Relaxed crystal structures

Tl4CdTe3 (Iba2), relaxed in r2SCAN+rVV10:
{"group": "Iba2", "cell": {"a": 8.215, "b": 8.882, "c": 14.219}, "sites": [["Cd", "4a", 0, 0, 0.047], ["Te", "4a", 0, 0, 0.2497], ["Te", "8c", 0.2955, 0.8594, 0.0005], ["Tl", "8c", 0.1377, 0.6475, 0.1589], ["Tl", "8c", 0.1481, 0.6432, 0.8471]]}
